Relaxed structures: amorphous W58Ir37Fe5

A learned potential made each cell by melting and quenching, and DFT then relaxed it at 0 K.

A cell of the glass, with its volume free (Fe5Ir36W57), relaxed in r2SCAN:
98
Lattice="11.5003 0 0 0 11.5003 0 0 0 11.5003" pbc="T T T"
W 9.332 1.878 0.348
W 2.976 3.154 0.492
W 2.239 0.65 0.695
W 4.424 10.454 0.731
W 5.735 4.375 0.775
W 9.924 6.376 0.928
Ir 11.447 8.68 0.97
Ir 0.31 2.401 1.259
W 4.732 7.697 1.332
Ir 6.984 2.113 1.441
W 1.231 4.851 1.407
Ir 7.142 6.433 1.397
Ir 2.098 7.232 1.513
Ir 6.75 9.351 1.731
Ir 8.595 4.131 1.841
W 11.385 11.391 1.94
W 2.256 9.704 2.031
Ir 8.567 11.466 2.196
W 9.254 8.926 2.299
Ir 4.451 2.436 2.494
W 5.834 0.219 2.652
W 3.766 5.068 2.728
W 10.842 4.465 3.073
W 0.066 6.977 3.197
W 10.123 1.942 3.335
W 1.83 2.652 3.307
Ir 3.011 0.326 3.44
W 6.4 4.083 3.404
Ir 8.807 6.306 3.441
Ir 4.576 9.548 3.403
W 6.409 7.43 3.683
Ir 0.221 9.574 3.699
W 3.096 7.363 3.912
Ir 7.636 1.527 4.139
W 1.649 5.084 4.63
W 7.083 9.94 4.599
W 9.531 10.998 4.602
Ir 8.849 3.839 4.688
W 0.515 0.558 4.802
W 9.637 8.287 4.895
Ir 5.113 1.123 5.001
Ir 3.896 3.484 5.014
Ir 5.21 5.785 5.12
W 2.519 9.764 5.219
Fe 10.486 5.735 5.346
W 0.087 3.232 5.584
Ir 0.793 7.628 5.642
Ir 4.94 8.388 5.731
W 6.491 3.312 5.899
W 2.611 1.326 6.068
W 7.486 7.211 6.107
W 9.571 1.661 6.342
Ir 11.463 10.014 6.337
W 7.283 0.378 6.51
W 3.029 6.6 6.48
W 4.55 10.853 6.691
W 9.207 4.497 7.142
W 8.909 9.79 7.113
W 2.148 3.662 7.287
Ir 10.072 7.373 7.299
Fe 0.518 1.205 7.424
Ir 4.583 4.524 7.354
W 0.543 5.638 7.539
Fe 5.515 6.788 7.71
W 6.426 9.32 7.732
W 4.692 1.953 7.847
Fe 7.51 2.415 7.908
W 1.988 10.8 7.874
W 3.829 8.639 8.223
Ir 10.928 3.157 8.427
Ir 7.007 4.864 8.4
Ir 1.219 8.219 8.418
W 7.884 7.337 8.802
Ir 10.916 10.685 8.763
Ir 6.219 0.187 8.976
W 3.073 6.127 8.991
W 9.11 1.002 9.195
Ir 10.021 5.85 9.447
Ir 2.627 1.824 9.532
Fe 8.262 10.076 9.468
W 3.757 11 9.714
Ir 4.52 3.771 9.896
W 10.415 8.37 9.884
W 1.353 4.158 9.971
Ir 7.067 2.621 10.269
Ir 0.037 1.279 10.356
W 5.685 6.527 10.363
Ir 5.886 9.166 10.362
W 0.849 6.668 10.677
W 1.214 10.276 10.718
W 8.099 4.866 10.8
Ir 3.156 8.421 10.762
W 4.909 1.466 11.343
Ir 10.612 4.109 11.261
W 8.249 8.222 11.335
W 9.875 10.718 11.349
W 7.172 11.348 11.402
W 3.443 5.695 11.462

A cell of the glass, with its volume free (Fe5Ir38W59), relaxed in r2SCAN:
102
Lattice="11.6715 0 0 0 11.6715 0 0 0 11.6715" pbc="T T T"
Ir 2.151 3.392 0.117
Ir 0.925 5.925 0.199
W 2.531 0.844 0.278
Ir 7.588 3.542 0.442
W 10.14 7.432 0.487
W 5.703 7.516 0.833
Ir 5.004 0.282 0.973
Ir 8.025 6.053 1.149
W 10.444 10.195 1.09
Ir 1.575 10.278 1.214
Ir 3.835 5.245 1.371
W 2.919 7.946 1.38
Ir 8.052 8.704 1.354
W 9.457 1.591 1.514
Ir 7.649 11.341 1.587
W 11.64 3.995 1.876
Ir 0.363 8.075 1.912
W 0.365 0.733 2.114
Ir 4.176 2.676 2.094
W 5.339 9.653 2.164
W 6.714 1.988 2.266
W 6.068 4.846 2.497
Ir 9.014 3.849 2.631
Fe 3.1 0.085 2.724
W 1.694 5.986 2.842
Ir 10.289 6.099 2.973
W 1.857 2.661 3.096
Fe 4.457 7.017 3.086
W 7.133 7.244 3.334
Fe 9.725 8.577 3.49
Ir 9.65 11.499 3.482
W 0.139 10.109 3.656
W 2.898 9.48 3.782
W 10.978 2.291 3.928
W 7.631 9.958 3.886
W 5.693 0.044 3.96
W 3.38 4.539 4.244
Ir 5.756 3.078 4.381
Ir 0.375 7.639 4.494
W 8.192 2.005 4.598
Ir 8.032 5.131 4.717
W 5.285 8.715 4.692
W 3.684 1.543 4.839
W 0.52 4.811 4.777
Ir 1.451 0.24 4.864
Ir 5.465 5.821 5.243
W 2.945 7.325 5.276
W 10.065 6.372 5.623
Ir 7.98 8.074 5.723
Ir 10.543 0.75 5.913
Fe 8.347 11.41 5.943
W 9.989 3.572 5.958
Fe 1.39 9.524 6.045
W 10.252 9.593 6.018
W 1.582 2.723 6.14
W 3.677 10.614 6.308
W 6.041 1.128 6.389
Ir 6.339 10.237 6.441
W 4.309 3.386 6.632
W 6.966 3.918 6.705
Ir 2.716 5.329 6.836
W 0.653 7.264 7.036
Ir 5.079 7.796 7.049
W 0.767 11.64 7.422
W 8.534 1.892 7.504
W 0.34 4.636 7.501
W 7.281 6.359 7.612
Ir 3.296 1.124 7.66
Ir 9.643 7.608 7.847
Ir 11.098 2.207 8.059
W 2.91 8.147 8.286
W 9.491 4.739 8.44
Ir 9.844 11.288 8.378
W 4.995 5.298 8.498
Ir 0.066 9.305 8.497
Ir 7.594 9.128 8.614
Ir 5.588 2.38 8.672
Ir 5.025 10.094 8.684
W 7.206 0.06 8.893
Ir 2.428 10.542 9.144
W 3.002 3.64 9.153
Ir 1.831 6.078 9.273
W 7.369 3.948 9.532
W 1.568 1.611 9.618
W 11.071 6.651 9.721
W 5.647 7.758 9.686
W 4.448 0.497 10.025
Ir 0.202 4.012 9.977
W 9.46 2.332 10.145
W 8.182 6.813 10.174
W 9.724 9.163 10.163
W 0.018 11.201 10.636
W 3.581 6.636 10.887
W 1.134 8.531 10.855
Ir 9.007 11.522 10.967
W 6.865 1.315 11.125
W 4.696 3.194 11.198
Ir 5.967 5.389 11.162
W 3.849 9.579 11.206
W 6.57 9.964 11.172
W 9.9 4.659 11.548
Ir 11.524 2.041 11.665

A cell of the glass, with its volume free (Fe5Ir36W57), relaxed in r2SCAN:
98
Lattice="11.5036 0 0 0 11.5036 0 0 0 11.5036" pbc="T T T"
Ir 2.285 2.484 0.186
W 1.256 5.084 0.529
Ir 3.61 6.996 0.604
W 9.213 3.559 0.675
W 3.954 4.482 0.726
W 4.206 10.513 0.725
W 6.524 4.141 0.826
W 8.334 6.536 0.838
Ir 1.92 9.01 1.185
W 10.974 10.254 1.179
W 6.679 11.496 1.174
Ir 1.824 0.187 1.367
Ir 9.237 0.913 1.403
Ir 0.091 2.676 1.625
W 10.917 7.63 1.645
W 8.511 9.532 1.913
W 5.784 6.571 2.116
W 4.201 1.637 2.272
W 10.642 5.176 2.43
Fe 5.94 9.306 2.417
Ir 7.123 2.237 2.469
W 1.802 6.585 2.613
Ir 2.353 3.762 2.683
Ir 7.926 4.813 2.954
Ir 3.759 8.141 3.04
Ir 11.123 0.482 3.202
Ir 3.605 10.738 3.275
W 9.707 2.86 3.391
W 5.198 3.839 3.371
W 8.446 7.409 3.545
W 1.072 9.536 3.567
Ir 6.147 0.049 3.71
W 1.953 1.133 3.832
Ir 10.041 9.685 4.121
W 8.674 0.595 4.214
Ir 11.106 7.221 4.197
Fe 5.821 7.647 4.34
W 3.814 5.844 4.48
Fe 0.252 2.676 4.724
W 7.39 9.538 4.712
W 1.184 5.104 4.77
W 6.577 5.601 4.992
W 3.026 3.099 5.098
W 10.023 4.869 5.245
W 7.844 3.314 5.269
Ir 4.642 9.528 5.35
W 2.163 7.897 5.397
W 4.419 0.797 5.459
Ir 2.268 10.694 5.631
W 11.337 0.315 5.774
Ir 6.918 1.107 6.113
Ir 5.334 3.492 6.177
W 9.437 7.697 6.247
Ir 0.089 9.239 6.425
W 8.977 10.588 6.52
Ir 9.749 2.135 6.665
Ir 0.31 6.476 6.742
W 6.721 7.904 6.718
W 0.722 3.546 6.946
Ir 4.191 7.305 6.912
Ir 3.003 4.964 7.016
Ir 8.081 5.613 7.084
W 6.247 10.468 7.235
W 2.621 1.371 7.26
W 3.751 10.047 7.851
Ir 7.277 3.062 7.957
W 5.671 5.413 8.011
Fe 1.375 10.735 7.973
W 10.037 4.417 8.146
Ir 1.857 8.141 8.192
Ir 4.926 1.427 8.326
Fe 7.793 0.608 8.475
Ir 0.463 1.503 8.533
Ir 10.667 8.051 8.665
Ir 8.128 9.457 8.737
W 10.376 10.977 8.82
W 0.984 5.515 8.986
Ir 5.623 8.23 9.074
W 2.861 3.29 9.338
W 8.169 7.017 9.303
Ir 9.497 2.165 9.476
W 3.538 6.235 9.455
Ir 5.351 3.741 9.907
W 5.752 10.813 9.904
W 2.703 0.263 9.991
W 8.044 4.519 9.978
W 0.147 3.405 10.334
Ir 3.396 9.071 10.314
Ir 0.76 9.926 10.258
W 10.346 5.953 10.758
W 5.919 6.252 10.84
W 1.164 7.468 10.775
W 8.611 11.075 10.799
W 7.319 1.963 10.934
W 9.711 8.689 10.919
W 11.371 0.903 11.142
W 4.68 1.53 11.165
W 6.822 8.75 11.465

A cell of the glass, with its volume free (Fe5Ir38W59), relaxed in r2SCAN:
102
Lattice="11.6721 0 0 0 11.6721 0 0 0 11.6721" pbc="T T T"
Ir 2.434 4.038 0.023
W 4.98 7.646 0.175
Ir 8.449 1.124 0.292
Ir 1.606 0.051 0.497
W 0.082 5.226 0.55
Ir 0.603 7.841 0.736
W 2.76 9.272 0.663
W 9.68 3.364 0.778
W 9.317 6.269 0.893
Ir 7.537 8.154 1.03
Ir 0.604 2.491 1.081
W 4.523 5.004 1.071
W 3.285 1.836 1.31
W 5.908 0.779 1.356
W 6.633 3.329 1.725
W 9.921 8.93 1.706
Ir 7.839 10.666 1.688
W 10.485 0.246 1.843
Ir 5.246 9.738 1.865
Ir 2.238 5.864 2.079
Ir 0.619 10.084 2.276
W 6.765 5.969 2.546
Ir 4.335 7.3 2.67
W 3.306 11.114 2.665
Ir 8.425 1.579 2.927
Fe 2.286 3.519 2.89
W 11.374 6.363 2.861
Ir 8.893 4.541 3.004
W 11.351 3.518 3.214
Ir 1.963 8.138 3.255
W 1.324 1.129 3.396
Fe 8.929 7.161 3.354
W 4.624 2.002 3.474
W 6.794 8.653 3.645
W 4.433 4.812 3.836
W 9.035 10.443 3.873
W 6.004 11.348 3.992
Ir 10.719 0.813 4.443
Ir 11.013 8.514 4.355
W 6.729 3.566 4.491
Ir 1.437 5.172 4.601
W 4.099 9.219 4.566
W 1.268 10.21 4.825
W 9.45 3.01 5.091
W 5.856 6.681 5.085
W 3.305 0.29 5.241
W 10.562 5.654 5.29
Ir 3.029 3.046 5.414
Ir 7.836 0.849 5.451
W 8.925 7.913 5.731
W 1.852 7.671 5.776
W 0.363 2.999 5.924
Fe 7.425 9.832 5.907
W 8.092 5.247 6.097
W 5.42 1.64 6.198
Ir 3.299 5.589 6.346
W 10.109 10.457 6.276
Ir 5.175 10.641 6.529
W 0.764 0.222 6.63
W 5.438 4.398 6.652
Ir 9.99 1.285 7.039
Fe 0.651 5.648 6.965
Ir 4.499 8.032 6.987
W 7.777 2.822 7.275
W 2.664 9.923 7.296
Ir 7.01 7.343 7.437
W 11.534 8.4 7.382
Ir 2.847 1.416 7.597
W 10.342 4.066 7.776
W 7.549 0.063 7.957
Ir 9.613 6.582 7.988
W 2.132 3.892 8.131
Ir 8.855 9.217 8.249
W 2.484 7.011 8.369
Ir 0.344 1.868 8.54
Ir 5.62 2.536 8.645
W 6.241 9.537 8.62
W 4.587 0.12 8.84
W 7.161 5.043 8.804
Ir 10.795 11.004 8.802
W 9.272 1.913 9.447
Ir 0.238 5.986 9.361
Ir 5.118 6.821 9.375
Ir 4.038 4.523 9.515
W 1.637 11.226 9.555
W 3.807 9.161 9.731
W 1.132 8.703 9.823
W 7.737 7.539 10.049
W 2.555 1.915 10.249
Fe 6.676 0.673 10.279
W 0.05 3.603 10.276
W 9.392 5.034 10.262
W 10.273 7.838 10.377
W 8.744 10.552 10.578
Ir 7.432 3.203 10.679
W 11.063 1.001 11.031
W 2.7 6.605 11.033
Ir 6.271 9.903 11.111
W 4.959 2.669 11.184
Ir 4.092 11.45 11.31
Ir 11.181 10.099 11.388
Ir 6.739 5.653 11.552

A cell of the glass, with its volume free (Fe5Ir36W57), relaxed in r2SCAN:
98
Lattice="11.5209 0 0 0 11.5209 0 0 0 11.5209" pbc="T T T"
Ir 2.62 2.715 0.073
W 3.373 0.288 0.168
W 4.827 4.92 0.307
Ir 7.316 10.485 0.253
W 8.518 8.272 0.459
Fe 2.505 9.55 0.623
W 9.628 3.853 0.782
Ir 7.936 1.614 0.919
W 5.241 2.398 0.982
Ir 2.337 5.311 0.989
W 9.795 10.915 1.033
W 0.912 0.644 1.128
Ir 10.853 8.09 1.24
Ir 7.183 4.271 1.5
W 6.226 6.812 1.661
W 5.546 0.005 1.757
W 11.363 5.65 1.917
W 4.566 8.888 1.953
Ir 1.99 7.591 2.103
W 0.855 3.118 2.163
W 8.853 6.401 2.269
Ir 0.649 9.976 2.352
Ir 3.592 3.627 2.536
W 10.022 1.635 2.712
Ir 7.367 9.014 2.681
Ir 3.047 10.999 2.824
W 4.099 6.211 2.944
W 7.909 0.052 3.156
W 6.845 2.592 3.362
Ir 9.256 4.031 3.389
W 9.875 9.866 3.616
W 4.503 1.567 3.845
W 0.011 7.815 3.844
W 0.856 0.721 3.856
W 1.724 5.423 3.944
Ir 6.78 5.33 3.969
Ir 5.192 10.372 4.178
Ir 3.121 8.551 4.29
W 5.925 7.89 4.534
Ir 2.228 2.739 4.605
Fe 11.26 3.022 4.735
W 8.609 7.415 4.777
W 10.841 5.532 4.91
Ir 4.252 4.486 4.985
W 0.99 9.977 5.237
Ir 7.735 10.001 5.222
Ir 8.661 2.113 5.271
W 10.374 0.281 5.487
W 6.409 0.829 5.513
Ir 3.143 0.081 5.622
W 8.472 4.721 5.84
W 3.488 6.795 6.041
W 6.212 3.448 6.299
W 0.862 7.44 6.402
W 1.721 4.522 6.469
Ir 5.906 6.06 6.519
W 10.082 9.031 6.452
W 1.077 1.37 6.741
W 3.862 2.305 6.827
W 5.445 10.232 6.866
Ir 2.863 9.354 7.024
Ir 10.739 3.6 7.128
Ir 7.265 8.207 7.073
Ir 9.759 6.524 7.2
W 8.583 11.185 7.428
Fe 3.932 4.646 7.584
W 8.315 2.569 7.864
W 0.275 10.528 7.949
Ir 6.035 1.248 8.02
Ir 7.665 5.024 8.305
W 4.941 8.053 8.315
Ir 10.565 1.354 8.516
W 2.495 6.839 8.51
W 3.482 0.14 8.551
W 1.814 2.992 8.68
W 0.202 5.418 8.703
Ir 11.303 8.094 8.876
W 8.573 7.875 9.141
W 6.774 10.237 9.152
W 5.38 5.567 9.29
Ir 4.435 2.961 9.513
W 2.418 9.395 9.545
Ir 9.649 3.89 9.68
Ir 9.543 10.074 9.734
Ir 8.178 0.902 9.822
W 1.325 0.753 9.901
Fe 2.789 4.921 10.014
W 6.907 3.159 10.383
Ir 5.546 0.68 10.494
Ir 6.319 7.98 10.582
Fe 4.656 9.808 10.736
W 10.204 6.346 10.789
W 7.735 5.719 10.898
W 0.512 4.153 11.005
W 1.19 7.187 10.982
Ir 0.294 9.886 11.003
W 10.407 1.586 11.152
W 3.836 7.307 11.208

A cell of the glass, with its volume free (Fe5Ir38W59), relaxed in r2SCAN:
102
Lattice="11.666 0 0 0 11.666 0 0 0 11.666" pbc="T T T"
W 0.674 11.654 0.009
Ir 1.089 2.631 0.183
Ir 3.912 6.008 0.305
W 11.016 9.161 0.435
W 9.598 0.143 0.531
W 1.627 5.05 0.714
W 1.733 7.651 1.004
W 10.807 6.28 1.144
W 7.754 2.381 1.163
Ir 3.819 3.468 1.159
W 6.045 9.075 1.261
Ir 2.811 0.971 1.465
W 8.24 5.306 1.584
W 10.607 3.419 1.655
W 8.673 8.013 1.726
Ir 6.001 6.53 1.83
W 3.526 9.567 1.818
Ir 5.187 0.03 2.123
W 0.265 1.069 2.306
Ir 7.674 10.787 2.329
W 1.114 10.183 2.363
Ir 6.06 3.879 2.673
W 1.936 3.263 2.808
Ir 10.194 10.375 2.83
W 9.293 1.254 3.016
W 3.66 5.476 3.019
Ir 11.41 8.045 2.978
W 0.477 5.45 3.167
W 4.373 2.1 3.461
Ir 4.839 8.067 3.657
W 8.584 3.806 3.781
Ir 9.326 6.389 3.786
W 2.253 7.71 3.756
Ir 6.825 1.151 3.97
W 2.86 11.363 3.968
W 7.712 8.661 4.07
W 11.287 2.908 4.216
W 6.542 5.949 4.388
W 5.712 10.418 4.406
W 11.294 0.149 4.735
Fe 10.071 8.995 4.96
Ir 2.134 2.074 5.115
W 8.487 11.08 5.104
Ir 6.484 3.303 5.308
Ir 1 9.46 5.251
W 1.623 4.794 5.431
Ir 11.536 6.893 5.379
Fe 9.215 2.057 5.512
W 4.048 3.825 5.634
Ir 3.961 6.403 5.556
W 10.385 4.651 5.907
Ir 3.642 9.593 5.92
W 4.598 0.74 6.003
Ir 6.009 8.057 6.05
W 8.43 6.773 6.187
W 1.782 11.612 6.475
W 0.138 2.387 6.83
W 1.974 7.347 6.82
Fe 8.29 9.227 6.818
W 7.142 1.262 6.911
Ir 6.013 5.417 7.029
Ir 10.696 10.798 6.999
W 8.164 3.863 7.147
Ir 6.119 10.518 7.163
W 10.796 8.26 7.405
W 3.167 2.07 7.796
Fe 3.153 5.024 7.797
Ir 9.511 1.338 7.877
W 0.508 5.45 7.908
W 1.341 9.513 8.131
W 4.334 8.189 8.165
Ir 7.023 7.496 8.417
W 5.366 3.374 8.5
Ir 9.621 6.138 8.459
W 3.567 10.778 8.474
W 10.261 3.63 8.705
W 0.781 0.46 8.839
W 8.182 11.122 9.043
W 5.502 0.721 9.056
Fe 8.991 8.703 9.101
Ir 1.159 3.069 9.164
W 7.446 5.052 9.428
Ir 4.958 6.012 9.525
W 7.704 2.218 9.776
Ir 2.315 6.537 9.788
Ir 6.082 9.698 9.815
Ir 10.668 10.45 9.809
W 11.619 7.697 9.898
Ir 2.84 1.083 10.347
W 3.411 3.909 10.275
Ir 10.595 1.602 10.415
Ir 11.58 5.11 10.507
W 1.894 9.698 10.701
W 9.231 6.943 10.911
Ir 4.035 8.325 10.936
W 6.65 7.319 11.086
W 9.196 4.077 11.16
Ir 5.309 2.019 11.301
W 4.396 10.983 11.349
Ir 7.064 0.124 11.414
Ir 8.415 9.584 11.355
W 6.131 4.42 11.584
